Crystal record: CuAgP2Se2 (Pmc21)

This crystal was built from CuPSe (Pnma; itself a constructed crystal) by replacing 50% of the Cu by Ag in an ordered pattern.

How was it computed?
r2SCAN: meta-GGA DFT (VASP), gave the structure
HSE06: hybrid DFT (VASP), at the r2SCAN geometry
PBEsol: plane-wave DFT (VASP), relaxed for itself
PET-OMat-S: machine-learned potential, relaxed for itself

Computing times, on virtual CPUs of a shared Intel Xeon server
Method | k-points | One run
r2SCAN (VASP) | 3×9×6 | not given
r2SCAN (GPAW) | 3×9×6 | 3.3 min on 8 CPUs
PBEsol (VASP) | 3×9×6 | not given
r2SCAN+D3(BJ) (VASP) | 3×9×6 | not given
r2SCAN-L (VASP) | 3×9×6 | not given
HSEsol (VASP) | 2×5×3 | not given
HSE06 (VASP) | 4×10×6 | not given
PET-OMat-S | n/a | under 1 s on 1 CPU
One run is the wall time to compute the 12-atom cell from scratch, at fixed geometry with those k-points, plus any analysis of its bands, orbitals and charges, which differs between methods. HSE06 (VASP) takes its exact exchange from every second k-point along each axis.

The formation energy's elemental references include orthorhombic P. HSE06 tends to make a metal's bands too wide and its moments too large, so a GGA is often nearer to measurement. The density of states is a broadened average over interpolated bands, and can be 20% or more from the value at the Fermi level itself.

Where are the atoms?
{"space_group": "Pmc21 (No. 26)", "abc_angstrom": [3.69, 5.745, 11.908], "angles": [90, 90, 90], "sites": [["P", "2a", 0, 0.1315, 0.0019], ["P", "2b", 0.5, 0.6225, 0.4866], ["Ag", "2a", 0, 0.1443, 0.6514], ["Cu", "2b", 0.5, 0.3501, 0.3549], ["Se", "2a", 0, 0.0779, 0.3417], ["Se", "2b", 0.5, 0.5261, 0.1635]]}

What is known of its stability?
At 0 K, PET-OMat-S finds no imaginary vibration in a supercell of 48 atoms. Its r2SCAN energy of mixing from CuPSe and AgPSe in the Pnma structure is +20 meV/atom.

What does the calculation predict?
Method | Formation energy (eV/atom) | Volume per atom (Å³) | Bulk modulus (GPa) | Density of states within 0.4 eV of E_F (states/eV per atom)
r2SCAN | −0.115 | 21.04 | n/a | 0.15
HSE06 | n/a | n/a | n/a | 0.07
PBEsol | −0.068 | 20.53 | n/a | 0.21
PET-OMat-S | −0.085 | 21.59 | 57 | n/a

It has no band gap in r2SCAN. It has none in HSE06 either.